Relaxed surfaces of PtBa2 (P-3m1)

Miller indices refer to the conventional cell with roughly a = 4.5 Å, c = 7.5 Å. A slab's termination, or an adsorbate's site, needn't be the most stable one. Unless it was free, the lattice is the bulk crystal's, which may come from another functional.

A (01-11) slab (8 Ba and 4 Pt atoms), relaxed in r2SCAN+rVV10:
12
Lattice="4.5367 0 0 -2.2684 8.476 0 0 0 27.0065" pbc="T T F"
Ba 0 6.407 7.971
Pt 2.268 8.355 8.408
Ba 2.268 2.006 8.673
Ba 2.268 8.159 11.44
Pt 2.268 1.798 11.768
Ba 0 3.892 12.125
Ba 2.268 1.571 14.881
Pt 0 3.665 15.238
Ba 2.268 5.78 15.567
Ba 0 3.458 18.333
Pt 2.268 5.584 18.599
Ba 0 7.533 19.035

A (01-13) slab (14 Ba and 7 Pt atoms), relaxed in r2SCAN+rVV10:
21
Lattice="4.5367 0 0 -2.2684 13.9762 0 0 0 29.8954" pbc="T T F"
Ba 2.268 1.849 7.966
Pt 2.268 13.882 8.787
Ba 0 11.944 9.345
Ba 0 5.322 9.971
Pt 2.268 3.323 10.67
Ba 0 1.314 11.484
Ba 2.268 8.653 12.125
Pt 0 6.634 12.789
Ba 2.268 4.624 13.493
Ba 0 11.957 14.245
Pt 2.268 9.94 14.948
Ba 0 7.923 15.65
Ba 0 1.28 16.403
Pt 0 13.246 17.107
Ba 2.268 11.227 17.77
Ba 2.268 4.59 18.411
Pt 0 2.581 19.225
Ba 2.268 0.582 19.925
Ba 0 7.937 20.55
Pt 2.268 5.999 21.109
Ba 0 4.055 21.929

A (10-13) slab (20 Ba and 10 Pt atoms), relaxed in r2SCAN+rVV10:
30
Lattice="4.5367 0 0 2.2684 13.9762 0 0 0 39.0443" pbc="T T F"
Ba 4.537 2.971 10.41
Ba 4.537 12.774 10.504
Ba 2.268 8.316 11.909
Pt 2.268 1.842 12.097
Pt 2.268 11.547 12.21
Ba 4.537 0.387 13.461
Pt 4.537 7.881 13.994
Ba 4.537 4.723 14.157
Ba 4.537 10.924 14.277
Ba 2.268 7.759 16.172
Pt 2.268 4.737 16.381
Ba 2.268 1.705 16.545
Ba 2.268 12.322 18.345
Ba 4.537 4.607 18.53
Pt 4.537 1.487 18.593
Ba 4.537 8.945 20.514
Pt 4.537 12.066 20.451
Ba 2.268 1.23 20.7
Ba 2.268 11.847 22.5
Pt 2.268 8.815 22.663
Ba 2.268 5.794 22.873
Ba 4.537 2.629 24.767
Ba 4.537 8.829 24.887
Pt 4.537 5.671 25.05
Ba 4.537 13.165 25.583
Pt 2.268 2.005 26.834
Pt 2.268 11.711 26.948
Ba 2.268 5.236 27.135
Ba 4.537 0.778 28.54
Ba 4.537 10.582 28.634

A (10-12) slab (16 Ba and 8 Pt atoms), relaxed in r2SCAN+rVV10:
24
Lattice="4.5367 0 0 0 10.8697 0 0 0 39.0427" pbc="T T F"
Ba 0 4.385 9.688
Ba 2.268 0.329 10.752
Pt 2.268 3.619 11.513
Pt 0 10.501 12.734
Ba 0 7.269 13.136
Ba 0 2.681 13.248
Ba 2.268 10.434 14.886
Pt 2.268 7.459 15.346
Ba 2.268 4.522 16.157
Ba 0 7.73 17.506
Pt 0 4.73 18.233
Ba 0 1.631 18.685
Ba 2.268 4.924 20.357
Pt 2.268 1.825 20.809
Ba 2.268 9.696 21.537
Ba 0 2.034 22.886
Pt 0 9.966 23.697
Ba 0 6.991 24.157
Ba 2.268 3.875 25.795
Ba 2.268 10.156 25.907
Pt 2.268 6.924 26.309
Pt 0 2.936 27.53
Ba 0 6.226 28.291
Ba 2.268 2.17 29.355

A (20-21) slab (22 Ba and 11 Pt atoms), relaxed in r2SCAN+rVV10:
33
Lattice="4.5367 0 0 2.2684 15.5261 0 0 0 38.19" pbc="T T F"
Ba 4.528 7.086 7.983
Ba 2.259 10.887 9.718
Pt 2.26 7.595 9.888
Ba 2.262 4.623 11.363
Pt 4.528 11.295 11.755
Ba 4.528 8.115 11.868
Ba 4.526 14.229 12.752
Pt 4.53 5.344 13.343
Ba 2.262 10.958 13.929
Ba 2.263 6.461 15.167
Ba 4.534 2.901 15.303
Pt 4.532 12.578 15.333
Ba 2.264 13.911 16.95
Pt 2.267 4.138 17.118
Ba 4.536 10.245 17.475
Ba 4.536 5.517 18.813
Pt 2.268 11.549 19.095
Ba 2.269 2.056 19.377
Ba 4.537 12.853 20.715
Pt 4.538 3.434 21.072
Ba 2.273 9.188 21.24
Ba 2.271 4.671 22.887
Pt 4.541 10.52 22.857
Ba 4.542 1.111 23.022
Ba 2.275 12.14 24.261
Pt 2.275 2.228 24.847
Ba 4.548 8.869 25.438
Ba 4.545 14.983 26.322
Pt 4.546 11.804 26.435
Ba 4.543 2.949 26.827
Pt 2.277 15.503 28.302
Ba 2.278 12.211 28.472
Ba 2.277 0.486 30.207

A (01-12) slab (12 Ba and 6 Pt atoms), relaxed in r2SCAN+rVV10:
18
Lattice="4.5367 0 0 0 10.8697 0 0 0 29.9938" pbc="T T F"
Ba 2.268 2.046 7.937
Pt 0 10.827 8.319
Ba 2.268 8.812 8.481
Ba 0 4.947 10.629
Pt 2.268 2.837 10.909
Ba 0 0.712 11.269
Ba 2.268 7.786 13.317
Pt 0 5.677 13.651
Ba 2.268 3.568 13.941
Ba 0 10.633 16.053
Pt 2.268 8.525 16.343
Ba 0 6.416 16.676
Ba 2.268 2.62 18.725
Pt 0 0.494 19.085
Ba 2.268 9.254 19.365
Ba 0 5.389 21.513
Pt 2.268 3.374 21.675
Ba 0 1.286 22.057

A (11-24) slab (20 Ba and 10 Pt atoms), relaxed in r2SCAN+rVV10:
30
Lattice="7.8578 0 0 0 11.7785 0 0 0 31.4072" pbc="T T F"
Ba 1.46 2.136 8.023
Ba 5.233 0.279 9.325
Pt 3.912 2.956 9.36
Ba 6.398 4.141 10.511
Pt 7.838 1.418 10.575
Ba 1.277 10.302 10.749
Ba 2.593 2.377 11.992
Pt 3.907 11.297 12.045
Ba 5.207 8.498 12.245
Ba 6.53 0.62 13.335
Pt 7.84 9.573 13.467
Ba 1.294 6.751 13.67
Ba 2.6 10.635 14.79
Pt 3.909 7.814 14.97
Ba 5.252 5.003 15.173
Ba 6.535 8.91 16.234
Pt 0.02 6.099 16.437
Ba 1.329 3.279 16.617
Ba 2.634 7.162 17.737
Pt 3.947 4.34 17.94
Ba 5.257 1.514 18.072
Ba 6.58 5.415 19.163
Pt 0.022 2.616 19.362
Ba 1.336 11.536 19.415
Ba 2.652 3.611 20.658
Pt 3.948 0.716 20.833
Ba 5.388 9.773 20.896
Pt 0.017 10.957 22.047
Ba 6.554 1.856 22.082
Ba 2.469 11.777 23.385

A (03-32) slab (20 Ba and 10 Pt atoms), relaxed in r2SCAN+rVV10:
30
Lattice="4.5367 0 0 0 23.862 0 0 0 28.2954" pbc="T T F"
Ba 0 6.264 8.136
Pt 2.268 8.149 8.745
Ba 2.268 14.728 9.247
Ba 0 10.235 9.266
Pt 0 16.605 9.945
Ba 0 23.167 10.387
Ba 2.268 18.681 10.488
Pt 2.268 1.13 11.155
Ba 0 3.193 11.716
Ba 2.268 7.57 11.734
Pt 0 9.63 12.309
Ba 2.268 11.657 12.925
Ba 0 16.022 12.928
Pt 2.268 18.072 13.532
Ba 0 20.127 14.134
Ba 2.268 0.525 14.161
Pt 0 2.58 14.763
Ba 2.268 4.63 15.368
Ba 0 8.995 15.37
Pt 2.268 11.022 15.986
Ba 0 13.082 16.561
Ba 2.268 17.459 16.579
Pt 0 19.522 17.141
Ba 0 1.971 17.808
Ba 2.268 21.347 17.908
Pt 2.268 4.047 18.351
Ba 0 5.924 19.049
Ba 2.268 10.417 19.03
Pt 0 12.503 19.55
Ba 2.268 14.388 20.159

A (02-21) slab (16 Ba and 8 Pt atoms), relaxed in r2SCAN+rVV10:
24
Lattice="4.5367 0 0 -2.2684 15.5261 0 0 0 30.7869" pbc="T T F"
Ba 0 6.21 8.152
Pt 2.268 8.03 8.935
Ba 0 10.064 9.626
Ba 2.268 14.533 9.795
Pt 2.268 0.784 10.677
Ba 0 2.804 11.399
Ba 2.268 7.197 11.866
Pt 0 9.211 12.609
Ba 2.268 11.183 13.392
Ba 0 15.468 13.606
Pt 0 1.937 14.39
Ba 2.268 3.899 15.2
Ba 0 8.338 15.587
Pt 2.268 10.3 16.397
Ba 0 12.295 17.181
Ba 0 1.054 17.395
Pt 2.268 3.026 18.178
Ba 0 5.04 18.921
Ba 2.268 9.433 19.388
Pt 0 11.453 20.11
Ba 2.268 13.23 20.992
Ba 2.268 2.173 21.161
Pt 0 4.207 21.852
Ba 2.268 6.027 22.635
